Relaxed point defects in TiO2 (Cmcm)

Each is one defect in a periodic cell, named by the atoms that it adds and removes. Nearby atoms may have rearranged, and its site needn't be the most stable one. Unless it was free, the lattice is the bulk crystal's, which may come from another functional.

One Ti vacancy (O80Ti39, charge -4), loosely relaxed in r2SCAN:
119
Lattice="-9.3456 -6.083 0 9.3456 -6.083 0 0 0 12.5567" pbc="T T T"
O 0 -11.286 0.724
O -1.943 -8.923 0.839
O 1.943 -8.923 0.839
O -5.606 -5.105 0.802
O -1.959 -5.115 0.798
O 1.959 -5.115 0.798
O 5.606 -5.105 0.802
O 0 -2.997 0.944
O -3.73 -2.926 0.92
O 3.73 -2.926 0.92
O 0 -7.039 1.169
Ti -3.688 -9.329 1.306
Ti 3.688 -9.329 1.306
O -3.795 -7.356 1.292
O 3.794 -7.356 1.291
Ti -1.794 -6.975 1.316
Ti 1.794 -6.974 1.317
Ti -5.623 -6.887 1.329
Ti 5.622 -6.887 1.329
Ti -1.875 -3.33 1.324
Ti 1.875 -3.33 1.324
O -1.863 -1.326 1.253
O 1.863 -1.326 1.253
Ti 0 -0.779 1.314
O -3.723 -9.566 3.134
O 3.723 -9.565 3.134
O -1.882 -6.78 3.144
O 1.881 -6.781 3.144
O -5.658 -6.711 3.15
O 5.657 -6.712 3.149
O -1.878 -3.512 3.139
O 1.878 -3.513 3.139
O -0.001 -9.588 3.204
O 0 -0.669 3.163
Ti 0 -9.41 4.831
Ti -3.712 -9.366 4.918
Ti 3.711 -9.365 4.918
Ti -5.617 -6.896 4.939
Ti -1.853 -6.923 4.931
Ti 1.851 -6.923 4.931
Ti 5.615 -6.896 4.939
Ti -1.872 -3.304 4.932
Ti 1.871 -3.304 4.932
Ti -0.001 -0.787 4.945
O -3.76 -7.377 5.018
O 3.758 -7.377 5.019
O -1.868 -1.316 5.043
O 1.867 -1.316 5.043
O -0.001 -7.338 5.051
O -1.892 -8.994 5.344
O 1.892 -8.994 5.343
O 0 -2.956 5.316
O -3.737 -2.936 5.315
O 3.737 -2.936 5.315
O 0 -11.223 5.532
O -5.61 -5.108 5.466
O -1.885 -5.119 5.456
O 1.885 -5.119 5.456
O 5.61 -5.108 5.466
O -5.616 -7.055 7.104
O -1.889 -7.056 7.124
O 1.888 -7.056 7.124
O 5.615 -7.055 7.104
O -0.001 -0.993 7.143
O -1.869 -3.158 7.238
O 1.868 -3.158 7.238
O -3.754 -9.239 7.26
O 3.753 -9.239 7.26
O 0 -9.224 7.447
O -3.736 -4.784 7.54
O 0 -4.806 7.508
O 3.736 -4.784 7.54
O -1.882 -10.862 7.57
O 1.883 -10.862 7.57
Ti -5.611 -5.262 7.614
Ti -1.866 -5.275 7.61
Ti 1.867 -5.275 7.609
Ti 5.612 -5.262 7.614
Ti -3.743 -2.79 7.62
Ti 0 -2.789 7.611
Ti 3.742 -2.79 7.621
Ti 0.001 -11.353 7.708
Ti -1.87 -8.864 7.7
Ti 1.869 -8.864 7.7
O -5.592 -5.449 9.415
O -1.854 -5.396 9.41
O 1.854 -5.396 9.41
O 5.592 -5.448 9.415
O -3.718 -2.575 9.414
O 0 -2.643 9.41
O 3.717 -2.575 9.414
O 0 -11.568 9.461
O -2.014 -8.651 9.461
O 2.014 -8.651 9.461
Ti -5.602 -5.259 11.225
Ti -1.87 -5.266 11.233
Ti 1.871 -5.266 11.233
Ti 5.603 -5.259 11.225
Ti -3.739 -2.787 11.225
Ti -0.001 -2.804 11.219
Ti 3.738 -2.787 11.225
O -1.885 -10.874 11.3
O 1.885 -10.874 11.3
O 0 -9.216 11.317
Ti -1.838 -8.885 11.316
Ti 1.836 -8.885 11.317
O -3.736 -4.782 11.26
O 0 -4.818 11.313
O 3.736 -4.782 11.26
Ti 0 -11.326 11.374
O -3.773 -9.246 11.576
O 3.772 -9.245 11.575
O -1.866 -3.159 11.581
O 1.866 -3.159 11.581
O -5.616 -7.049 11.722
O -1.903 -7.035 11.696
O 1.903 -7.035 11.696
O 5.615 -7.049 11.722
O -0.001 -1.029 11.694

One Ti vacancy (O80Ti39, charge -3, atomic moments summing to 0.8 μB), loosely relaxed in r2SCAN:
119
Lattice="-9.3456 -6.083 0 9.3456 -6.083 0 0 0 12.5567" pbc="T T T"
O 0 -11.281 0.729
O -1.945 -8.923 0.837
O 1.945 -8.923 0.837
O -5.609 -5.105 0.806
O -1.954 -5.119 0.799
O 1.954 -5.119 0.799
O 5.61 -5.106 0.806
O 0 -2.997 0.948
O -3.733 -2.923 0.925
O 3.733 -2.923 0.925
Ti -3.691 -9.339 1.308
Ti 3.691 -9.339 1.308
O -3.79 -7.35 1.32
O 3.789 -7.35 1.319
O 0 -7.064 1.282
Ti -1.827 -6.977 1.295
Ti 1.826 -6.977 1.295
Ti -5.631 -6.888 1.33
Ti 5.63 -6.889 1.33
Ti -1.873 -3.329 1.324
Ti 1.873 -3.329 1.324
O -1.863 -1.326 1.255
O 1.863 -1.326 1.255
Ti 0 -0.776 1.313
O -3.719 -9.572 3.136
O 3.718 -9.572 3.137
O -1.867 -6.794 3.144
O 1.867 -6.794 3.144
O -1.878 -3.514 3.139
O 1.877 -3.514 3.139
O -0.001 -9.589 3.196
O -5.664 -6.711 3.151
O 5.663 -6.711 3.151
O 0 -0.66 3.164
Ti -3.717 -9.38 4.918
Ti 0 -9.409 4.856
Ti 3.716 -9.38 4.918
Ti -5.63 -6.898 4.937
Ti 5.628 -6.898 4.937
Ti -1.871 -3.303 4.93
Ti 1.87 -3.303 4.929
Ti -0.001 -0.787 4.943
O -3.757 -7.371 5.003
O -0.001 -7.356 4.956
O 3.756 -7.37 5.004
Ti -1.894 -6.92 4.952
Ti 1.892 -6.919 4.952
O -1.866 -1.316 5.043
O 1.865 -1.316 5.043
O -1.888 -8.993 5.34
O 1.887 -8.993 5.34
O 0 -2.956 5.314
O -3.739 -2.933 5.311
O 3.738 -2.933 5.31
O 0 -11.21 5.513
O -5.616 -5.109 5.465
O -1.887 -5.121 5.452
O 1.887 -5.121 5.452
O 5.616 -5.11 5.465
O -5.611 -7.054 7.098
O -1.855 -7.055 7.095
O 1.854 -7.055 7.095
O 5.611 -7.054 7.098
O -0.001 -0.985 7.133
O -1.869 -3.16 7.237
O 1.868 -3.16 7.237
O -3.752 -9.234 7.254
O 3.751 -9.234 7.254
O 0 -9.223 7.422
O -3.736 -4.784 7.539
O 0 -4.799 7.51
O 3.735 -4.784 7.539
O -1.882 -10.857 7.57
O 1.882 -10.857 7.57
Ti -5.61 -5.263 7.616
Ti -1.863 -5.27 7.613
Ti 1.864 -5.27 7.613
Ti 5.61 -5.263 7.616
Ti -3.743 -2.788 7.622
Ti 0 -2.78 7.61
Ti 3.742 -2.788 7.622
Ti 0.001 -11.352 7.715
Ti -1.871 -8.868 7.701
Ti 1.87 -8.868 7.701
O -5.593 -5.45 9.415
O -1.855 -5.414 9.409
O 1.855 -5.414 9.409
O 5.593 -5.45 9.415
O -3.718 -2.573 9.414
O 0 -2.633 9.409
O 3.717 -2.574 9.414
O 0 -11.564 9.462
O -2.011 -8.64 9.459
O 2.01 -8.64 9.459
Ti -5.599 -5.259 11.224
Ti -1.868 -5.261 11.231
Ti 1.868 -5.261 11.231
Ti 5.6 -5.259 11.224
Ti -3.739 -2.784 11.224
Ti -0.001 -2.797 11.216
Ti 3.738 -2.784 11.224
O -1.885 -10.873 11.299
O 1.886 -10.873 11.3
O 0 -9.22 11.32
Ti -1.837 -8.892 11.313
Ti 1.837 -8.892 11.313
O -3.733 -4.783 11.261
O 0 -4.81 11.307
O 3.733 -4.783 11.261
Ti 0 -11.326 11.378
O -3.772 -9.244 11.577
O 3.771 -9.244 11.577
O -1.866 -3.159 11.582
O 1.865 -3.159 11.582
O -5.606 -7.048 11.731
O -1.862 -7.034 11.717
O 1.862 -7.034 11.717
O 5.606 -7.048 11.73
O -0.001 -1.025 11.701

One interstitial Ti atom (O80Ti41, charge +4), loosely relaxed in r2SCAN:
121
Lattice="-9.3456 -6.083 0 9.3456 -6.083 0 0 0 12.5567" pbc="T T T"
O -0.057 -11.19 0.797
O -5.547 -5.107 0.796
O -1.843 -5.113 0.815
O 5.581 -5.113 0.815
O 1.869 -5.143 0.891
O -1.877 -9.018 0.978
O 1.869 -9.042 0.978
O -3.73 -2.935 0.978
O 0.002 -2.912 0.95
O 3.736 -2.913 0.955
Ti 1.87 -3.382 1.141
Ti -0.161 -0.802 1.144
Ti -5.448 -6.884 1.155
Ti -3.725 -9.421 1.347
O -3.71 -7.368 1.301
O 0.006 -7.413 1.265
O 3.731 -7.413 1.268
O -7.478 -7.288 1.253
Ti 1.868 -6.983 1.348
Ti -1.818 -6.897 1.342
Ti 5.556 -6.897 1.342
Ti -1.881 -3.338 1.347
O -1.898 -1.284 1.299
Ti -0.014 -9.389 1.353
Ti 3.752 -9.388 1.352
O -3.758 -9.599 3.138
O 0.006 -9.632 3.139
O 3.731 -9.633 3.138
O -5.726 -6.759 3.138
O 1.866 -6.785 3.138
O -1.844 -6.724 3.139
O 5.584 -6.724 3.138
O -1.847 -3.512 3.138
O 1.867 -3.139 3.139
Ti 1.866 -1.27 3.138
O 0.116 -0.679 3.14
Ti -3.726 -9.42 4.93
Ti -0.014 -9.389 4.925
Ti 3.752 -9.388 4.924
Ti 1.867 -6.984 4.929
Ti -1.82 -6.898 4.935
Ti 5.554 -6.897 4.935
Ti -1.882 -3.338 4.93
O -3.712 -7.368 4.974
O 0.005 -7.414 5.011
O 3.73 -7.413 5.009
O -7.475 -7.289 5.024
O -1.899 -1.284 4.979
Ti -5.449 -6.885 5.127
Ti 1.869 -3.383 5.134
Ti -0.162 -0.802 5.126
O -1.878 -9.018 5.299
O 1.868 -9.043 5.299
O -3.731 -2.936 5.298
O 0.002 -2.912 5.325
O 3.735 -2.914 5.325
O 1.868 -5.144 5.386
O -0.059 -11.19 5.482
O -5.548 -5.107 5.48
O -1.844 -5.113 5.461
O 5.58 -5.113 5.462
O -1.879 -7.055 7.071
O 1.869 -7.063 7.063
O 5.614 -7.055 7.071
O -5.594 -7.049 7.085
O -0.014 -0.966 7.086
O -3.744 -9.229 7.237
O -0.004 -9.237 7.249
O 3.741 -9.238 7.248
O 1.869 -3.151 7.156
O -1.865 -3.146 7.237
O 1.869 -10.857 7.541
O 0.016 -4.775 7.543
O 3.722 -4.776 7.544
Ti -0.003 -11.315 7.636
O -1.878 -10.854 7.558
Ti -1.869 -8.859 7.631
Ti 1.869 -8.873 7.63
Ti -1.876 -5.283 7.622
Ti 1.869 -5.313 7.632
Ti 5.615 -5.283 7.623
Ti -5.603 -5.232 7.638
O -3.73 -4.77 7.559
Ti -3.74 -2.775 7.631
Ti -0.032 -2.819 7.633
Ti 3.769 -2.82 7.634
O 0.003 -11.551 9.417
O 1.872 -8.651 9.417
O -1.878 -8.637 9.417
O -5.61 -5.469 9.417
O -1.84 -5.457 9.417
O 1.868 -5.499 9.417
O 5.579 -5.457 9.417
O -3.732 -2.552 9.417
O 0.041 -2.577 9.416
O 3.697 -2.574 9.417
Ti -0.003 -11.313 11.196
Ti -1.868 -8.858 11.202
Ti 1.87 -8.873 11.204
Ti -1.876 -5.283 11.21
Ti 1.871 -5.313 11.201
Ti 5.615 -5.284 11.211
Ti -5.603 -5.233 11.197
Ti -3.74 -2.775 11.202
Ti -0.032 -2.822 11.199
Ti 3.77 -2.818 11.199
O -1.878 -10.853 11.276
O 1.87 -10.857 11.293
O -3.729 -4.771 11.274
O 0.017 -4.775 11.29
O 3.722 -4.775 11.289
O -3.743 -9.228 11.597
O -0.003 -9.238 11.584
O 3.742 -9.238 11.586
O -1.865 -3.147 11.595
O -5.595 -7.05 11.749
O 1.869 -3.151 11.678
O -0.015 -0.966 11.747
O -1.878 -7.055 11.762
O 1.87 -7.063 11.77
O 5.615 -7.056 11.762

One interstitial Ti atom (O80Ti41, charge +3, atomic moments summing to 0.9 μB), loosely relaxed in r2SCAN:
121
Lattice="-9.3456 -6.083 0 9.3456 -6.083 0 0 0 12.5567" pbc="T T T"
O -0.043 -11.19 0.795
O -5.563 -5.106 0.795
O -1.844 -5.115 0.813
O 5.583 -5.115 0.812
O 1.87 -5.154 0.884
O -1.875 -9.018 0.977
O 1.869 -9.042 0.975
O -3.732 -2.935 0.976
O -0.006 -2.91 0.952
O 3.743 -2.909 0.953
Ti 1.87 -3.385 1.146
O 0.005 -7.41 1.246
O 3.732 -7.409 1.248
O -7.477 -7.288 1.247
Ti -5.454 -6.89 1.16
Ti -0.155 -0.807 1.158
Ti -3.729 -9.417 1.346
Ti 3.753 -9.387 1.35
O -3.707 -7.363 1.286
Ti 1.868 -6.985 1.346
Ti -1.82 -6.9 1.342
Ti 5.557 -6.9 1.342
Ti -1.878 -3.335 1.346
O -1.901 -1.281 1.286
Ti -0.015 -9.388 1.35
O -3.76 -9.59 3.139
O 0 -9.62 3.139
O 3.737 -9.62 3.139
O 1.866 -6.807 3.138
O -5.72 -6.749 3.138
O -1.839 -6.733 3.138
O 5.577 -6.732 3.139
O -1.847 -3.506 3.139
O 1.87 -3.139 3.138
Ti 1.867 -1.273 3.141
O 0.11 -0.667 3.139
Ti -3.73 -9.418 4.933
Ti -0.015 -9.388 4.929
Ti 3.753 -9.387 4.928
Ti 1.868 -6.985 4.93
Ti -1.819 -6.9 4.935
Ti 5.555 -6.899 4.935
Ti -1.878 -3.336 4.934
O -3.708 -7.362 4.992
O 0.004 -7.409 5.034
O 3.732 -7.408 5.031
O -7.477 -7.287 5.032
O -1.901 -1.279 4.993
Ti -5.454 -6.889 5.118
Ti 1.869 -3.384 5.134
Ti -0.156 -0.806 5.118
O -1.875 -9.016 5.299
O 1.869 -9.041 5.302
O -3.732 -2.933 5.3
O -0.007 -2.908 5.324
O 3.744 -2.909 5.324
O 1.869 -5.154 5.389
O -0.043 -11.189 5.481
O -5.563 -5.105 5.479
O -1.845 -5.115 5.462
O 5.582 -5.115 5.462
O -1.879 -7.056 7.082
O 1.869 -7.065 7.077
O 5.615 -7.056 7.082
O -5.592 -7.049 7.091
O -0.016 -0.967 7.092
O -3.741 -9.232 7.245
O 1.869 -3.152 7.17
O -1.867 -3.149 7.245
O -0.004 -9.239 7.255
O 3.741 -9.239 7.254
O 1.869 -10.86 7.539
O 0.014 -4.779 7.537
O 3.724 -4.779 7.538
Ti -0.004 -11.318 7.634
O -1.877 -10.858 7.553
Ti -1.869 -8.859 7.629
Ti 1.869 -8.875 7.628
Ti -1.875 -5.281 7.621
Ti 1.869 -5.309 7.63
Ti 5.615 -5.281 7.621
Ti -5.603 -5.235 7.634
O -3.731 -4.775 7.553
Ti -3.739 -2.776 7.629
Ti -0.028 -2.816 7.63
Ti 3.766 -2.816 7.631
O 0.004 -11.545 9.417
O 1.87 -8.658 9.417
O -1.877 -8.644 9.417
O -5.613 -5.46 9.417
O 1.867 -5.485 9.417
O -1.842 -5.449 9.417
O 5.58 -5.45 9.417
O -3.732 -2.558 9.417
O 0.04 -2.579 9.416
O 3.698 -2.577 9.416
Ti -0.004 -11.319 11.2
Ti -1.869 -8.86 11.203
Ti 1.869 -8.876 11.204
Ti -1.875 -5.282 11.214
Ti 1.87 -5.31 11.205
Ti 5.614 -5.282 11.214
Ti -5.603 -5.236 11.2
Ti -3.739 -2.777 11.203
Ti -0.028 -2.818 11.201
Ti 3.766 -2.817 11.201
O -1.878 -10.858 11.277
O 1.87 -10.861 11.291
O -3.73 -4.774 11.276
O 0.015 -4.778 11.291
O 3.723 -4.778 11.29
O -3.742 -9.231 11.591
O -0.004 -9.239 11.58
O 3.742 -9.239 11.582
O -1.866 -3.148 11.59
O -5.591 -7.05 11.741
O 1.869 -3.148 11.668
O -0.018 -0.967 11.741
O -1.877 -7.057 11.752
O 1.869 -7.066 11.758
O 5.614 -7.057 11.753

O in place of one Ti atom (O81Ti39, charge -2), loosely relaxed in r2SCAN:
120
Lattice="-9.3456 -6.083 0 9.3456 -6.083 0 0 0 12.5567" pbc="T T T"
O 0.082 -11.057 0.68
O -5.573 -5.092 0.795
O -1.927 -5.124 0.82
O 1.932 -5.105 0.782
O 5.636 -5.102 0.802
O -0.006 -3.126 0.836
O -1.842 -9.001 0.937
O 1.908 -8.99 0.938
O 3.782 -2.96 0.913
O -3.675 -2.869 0.951
O 3.744 -7.37 1.245
O 0.016 -7.332 1.224
Ti -3.719 -9.357 1.33
Ti 0.038 -9.416 1.308
Ti 3.762 -9.374 1.301
O -3.715 -7.402 1.271
Ti -5.633 -6.915 1.299
Ti -1.855 -6.917 1.324
Ti 1.854 -6.851 1.31
Ti -1.775 -3.326 1.342
Ti 1.813 -3.162 1.313
O 1.966 -1.336 1.268
Ti 5.544 -6.872 1.354
O -1.863 -1.277 1.539
O 8.154 -6.425 2.466
O -3.728 -9.593 3.136
O 0.019 -9.596 3.141
O 3.763 -9.573 3.114
O -1.854 -6.75 3.141
O -5.559 -6.726 3.139
O 1.887 -6.734 3.139
O -1.799 -3.563 3.142
O 1.844 -3.516 3.124
O -0.099 -0.958 3.095
O 5.508 -6.677 3.155
Ti -3.741 -9.386 4.924
Ti 0.005 -9.4 4.908
Ti 3.744 -9.392 4.911
Ti -5.603 -6.907 4.909
Ti -1.862 -6.914 4.933
Ti 1.868 -6.904 4.928
Ti 5.595 -6.901 4.942
Ti -1.857 -3.315 4.925
Ti 1.861 -3.316 4.893
O 1.835 -1.297 4.935
O -3.735 -7.396 5.023
O 0.006 -7.393 5.015
O 3.734 -7.406 5.035
O -1.891 -1.316 5.002
Ti -0.01 -0.838 5.017
O -1.868 -9.024 5.307
O 1.873 -9.032 5.303
O -0.001 -2.967 5.336
O -3.736 -2.946 5.291
O 3.729 -2.93 5.281
O -0.013 -11.21 5.411
O -5.6 -5.119 5.444
O 1.885 -5.118 5.449
O -1.881 -5.127 5.458
O 5.602 -5.114 5.463
O -5.631 -7.064 7.082
O -1.863 -7.065 7.087
O 1.872 -7.063 7.089
O 5.606 -7.065 7.091
O -0.018 -0.985 7.093
O -3.744 -9.231 7.229
O 3.752 -9.242 7.229
O -1.872 -3.165 7.234
O 1.875 -3.156 7.249
O 0.007 -9.247 7.254
O -1.88 -10.865 7.519
O 1.886 -10.87 7.511
O -3.737 -4.787 7.528
O 0.002 -4.811 7.519
O 3.747 -4.78 7.531
Ti -1.868 -8.885 7.606
Ti 1.883 -8.88 7.603
Ti -5.609 -5.279 7.605
Ti -1.866 -5.28 7.609
Ti 1.875 -5.277 7.618
Ti 5.612 -5.274 7.611
Ti -3.731 -2.799 7.624
Ti 0.004 -2.813 7.639
Ti 3.735 -2.789 7.627
Ti 0.003 -11.346 7.689
O 0.02 -11.405 9.422
O -1.892 -8.651 9.394
O 1.937 -8.648 9.391
O -5.585 -5.444 9.406
O -1.883 -5.447 9.406
O 1.896 -5.429 9.406
O 5.633 -5.446 9.41
O 0 -2.683 9.407
O -3.726 -2.569 9.414
O 3.761 -2.575 9.414
Ti -1.826 -8.866 11.196
Ti 1.885 -8.861 11.193
Ti -5.584 -5.26 11.217
Ti -1.845 -5.269 11.215
Ti 1.887 -5.262 11.237
Ti 5.655 -5.257 11.222
Ti -3.71 -2.776 11.222
Ti 3.771 -2.803 11.224
O -1.835 -10.841 11.277
O 1.908 -10.836 11.256
O 0.013 -4.853 11.262
O -3.725 -4.76 11.269
O 3.778 -4.78 11.259
Ti 0.019 -2.784 11.267
Ti 0.034 -11.391 11.385
O 0.032 -9.103 11.506
O -0.002 -1.006 11.537
O -3.711 -9.234 11.576
O 3.778 -9.208 11.598
O -1.856 -3.159 11.595
O 1.898 -3.149 11.577
O -5.57 -7.048 11.721
O -1.902 -7.046 11.728
O 1.941 -7.043 11.72
O 5.69 -7.039 11.752

O in place of one Ti atom (O81Ti39, charge -4), loosely relaxed in r2SCAN:
120
Lattice="-9.3456 -6.083 0 9.3456 -6.083 0 0 0 12.5567" pbc="T T T"
O -0.002 -11.312 0.727
O -1.959 -9 0.793
O 1.958 -9.007 0.794
O -0.005 -6.673 0.75
O -2.016 -5.15 0.812
O 2.01 -5.15 0.813
O -5.587 -5.138 0.789
O 5.587 -5.138 0.792
O -0.001 -3.03 0.938
O -3.739 -2.944 0.907
O 3.738 -2.942 0.91
O -1.873 -1.349 1.249
O 1.87 -1.347 1.248
Ti -3.706 -9.351 1.292
Ti 3.706 -9.352 1.294
O -3.76 -7.397 1.307
O 3.757 -7.4 1.308
Ti -5.601 -6.921 1.319
Ti 5.596 -6.922 1.318
Ti -1.878 -3.387 1.308
Ti 1.878 -3.391 1.308
Ti -0.001 -0.825 1.286
Ti -1.664 -7.117 1.37
Ti 1.648 -7.132 1.369
O -0.001 -8.308 2.177
O -3.702 -9.587 3.132
O 3.702 -9.588 3.133
O -5.647 -6.728 3.147
O 5.646 -6.729 3.147
O -1.876 -3.526 3.139
O 1.875 -3.526 3.14
O 0 -0.688 3.149
O 0.008 -9.267 3.223
O -1.874 -6.709 3.158
O 1.872 -6.716 3.157
Ti -3.728 -9.372 4.907
Ti 3.729 -9.372 4.908
Ti -5.615 -6.897 4.93
Ti -1.866 -6.887 4.937
Ti 1.866 -6.888 4.935
Ti 5.614 -6.897 4.93
Ti -1.869 -3.304 4.918
Ti 1.87 -3.305 4.918
Ti 0 -0.803 4.92
Ti 0.001 -9.347 4.997
O -3.752 -7.38 5.016
O 3.753 -7.38 5.017
O -1.867 -1.312 5.036
O 1.867 -1.313 5.037
O 0 -7.311 5.104
O -1.887 -8.99 5.332
O 1.889 -8.99 5.337
O -3.738 -2.937 5.302
O 0.001 -2.95 5.31
O 3.739 -2.937 5.302
O 0.001 -11.186 5.42
O -5.609 -5.109 5.458
O -1.889 -5.102 5.472
O 1.89 -5.103 5.471
O 5.611 -5.108 5.458
O -5.609 -7.058 7.097
O -1.897 -7.05 7.124
O 5.61 -7.057 7.096
O 1.897 -7.049 7.126
O 0 -0.976 7.11
O -3.75 -9.238 7.252
O 0 -9.224 7.261
O 3.752 -9.238 7.252
O -1.869 -3.149 7.252
O 1.87 -3.149 7.254
O -1.875 -10.866 7.538
O 1.876 -10.866 7.538
O -3.74 -4.779 7.54
O 0.001 -4.79 7.522
O 3.741 -4.779 7.541
Ti -5.611 -5.268 7.614
Ti -1.866 -5.271 7.647
Ti 5.613 -5.268 7.614
Ti -3.735 -2.79 7.624
Ti 0.001 -2.783 7.61
Ti 3.736 -2.79 7.624
Ti 0.001 -11.36 7.698
Ti -1.884 -8.865 7.663
Ti 1.884 -8.864 7.66
Ti 1.868 -5.272 7.652
O 0 -11.546 9.439
O -1.955 -8.693 9.422
O 1.954 -8.691 9.42
O -5.603 -5.465 9.406
O 5.603 -5.465 9.407
O -1.859 -5.411 9.429
O 1.86 -5.414 9.433
O -3.709 -2.579 9.411
O 0 -2.626 9.405
O 3.711 -2.581 9.412
Ti -5.596 -5.287 11.226
Ti 5.596 -5.286 11.226
O -3.732 -4.809 11.244
O 3.731 -4.811 11.247
Ti -3.732 -2.82 11.22
Ti 0 -2.839 11.212
Ti 3.731 -2.821 11.221
O -1.885 -10.915 11.287
O 1.885 -10.915 11.286
O 0 -9.236 11.339
Ti -1.844 -8.923 11.29
Ti 1.845 -8.924 11.284
Ti -1.873 -5.316 11.292
Ti 1.873 -5.318 11.299
O 0 -4.829 11.283
Ti 0 -11.35 11.383
O -3.778 -9.285 11.544
O 3.777 -9.284 11.54
O -1.864 -3.182 11.594
O 1.863 -3.182 11.595
O -5.598 -7.08 11.715
O -1.98 -7.092 11.672
O 1.975 -7.096 11.681
O 5.597 -7.079 11.717
O -0.001 -1.048 11.685

O in place of one Ti atom (O81Ti39, charge -1, atomic moments summing to 0.9 μB), loosely relaxed in r2SCAN:
120
Lattice="-9.3456 -6.083 0 9.3456 -6.083 0 0 0 12.5567" pbc="T T T"
O 0.059 -11.086 0.728
O -5.568 -5.092 0.799
O -1.936 -5.136 0.822
O 1.918 -5.103 0.78
O 5.614 -5.098 0.803
O -0.014 -3.132 0.82
O 1.909 -8.993 0.95
O 3.762 -2.953 0.913
O -1.854 -9.007 0.951
O -3.664 -2.844 0.976
O 0.007 -7.335 1.228
Ti -3.739 -9.355 1.336
Ti 0.036 -9.421 1.311
Ti 3.762 -9.384 1.306
O -3.726 -7.405 1.275
O 3.737 -7.352 1.258
Ti -5.649 -6.919 1.306
Ti -1.865 -6.943 1.329
Ti 5.505 -6.865 1.332
Ti 1.832 -6.844 1.31
Ti -1.784 -3.372 1.316
Ti 1.809 -3.168 1.31
O 1.94 -1.331 1.282
O -1.778 -1.191 1.422
O 8.184 -6.5 2.428
O -0.157 -1.023 2.987
O -3.738 -9.597 3.138
O 0.01 -9.602 3.143
O 3.768 -9.574 3.115
O -5.565 -6.713 3.138
O -1.86 -6.747 3.137
O 1.878 -6.723 3.136
O 5.612 -6.706 3.139
O -1.793 -3.502 3.127
O 1.818 -3.52 3.119
Ti -3.745 -9.38 4.923
Ti 0.009 -9.376 4.905
Ti 3.75 -9.388 4.907
Ti -5.606 -6.899 4.905
Ti -1.867 -6.913 4.929
Ti 1.874 -6.902 4.919
Ti 5.603 -6.897 4.939
Ti -1.856 -3.316 4.921
Ti 1.86 -3.321 4.885
O 1.815 -1.283 4.905
O -3.739 -7.393 5.018
O 0.006 -7.394 5.003
O 3.751 -7.391 5.006
O -1.847 -1.297 5.002
Ti 0.003 -0.843 5.19
O -1.868 -9.022 5.302
O 1.882 -9.024 5.296
O 0.001 -2.961 5.348
O -3.721 -2.932 5.285
O 3.718 -2.919 5.277
O -0.004 -11.218 5.396
O -5.596 -5.112 5.444
O -1.876 -5.119 5.442
O 1.882 -5.115 5.447
O 5.603 -5.113 5.456
O -5.642 -7.06 7.075
O -1.865 -7.062 7.076
O 1.882 -7.061 7.078
O 5.624 -7.061 7.08
O 0.015 -0.971 7.122
O -3.742 -9.23 7.225
O 3.758 -9.231 7.222
O -1.867 -3.163 7.231
O 1.875 -3.16 7.249
O 0.011 -9.244 7.254
O -1.871 -10.86 7.524
O 1.89 -10.858 7.519
O -3.736 -4.781 7.523
O 0.002 -4.817 7.524
O 3.753 -4.78 7.528
Ti -1.872 -8.877 7.609
Ti 1.894 -8.869 7.611
Ti -5.605 -5.277 7.605
Ti -1.874 -5.283 7.606
Ti 1.889 -5.28 7.621
Ti 5.617 -5.272 7.613
Ti -3.726 -2.79 7.622
Ti 3.736 -2.785 7.627
Ti 0.012 -11.303 7.73
Ti 0.008 -2.854 7.658
O 0.023 -11.386 9.45
O -1.885 -8.652 9.396
O 1.939 -8.648 9.398
O -1.89 -5.46 9.399
O 5.636 -5.462 9.409
O -5.585 -5.442 9.404
O 1.896 -5.437 9.406
O -0.015 -2.69 9.41
O -3.721 -2.561 9.412
O 3.763 -2.574 9.411
Ti -1.827 -8.872 11.193
Ti 1.885 -8.865 11.196
Ti -5.583 -5.266 11.214
Ti -1.847 -5.285 11.205
Ti 1.884 -5.27 11.236
Ti 5.651 -5.257 11.217
Ti -3.714 -2.778 11.212
Ti 3.771 -2.805 11.218
O -1.837 -10.846 11.29
O 1.908 -10.841 11.279
O 0.007 -4.859 11.258
O -3.725 -4.757 11.269
O 3.773 -4.781 11.256
Ti 0.015 -2.789 11.273
Ti 0.037 -11.394 11.408
O 0.031 -9.128 11.548
O -0.005 -1.01 11.541
O -3.711 -9.238 11.575
O 3.778 -9.206 11.611
O -1.863 -3.169 11.608
O 1.892 -3.154 11.572
O -5.582 -7.05 11.725
O -1.903 -7.056 11.731
O 1.932 -7.051 11.727
O 5.699 -7.041 11.766
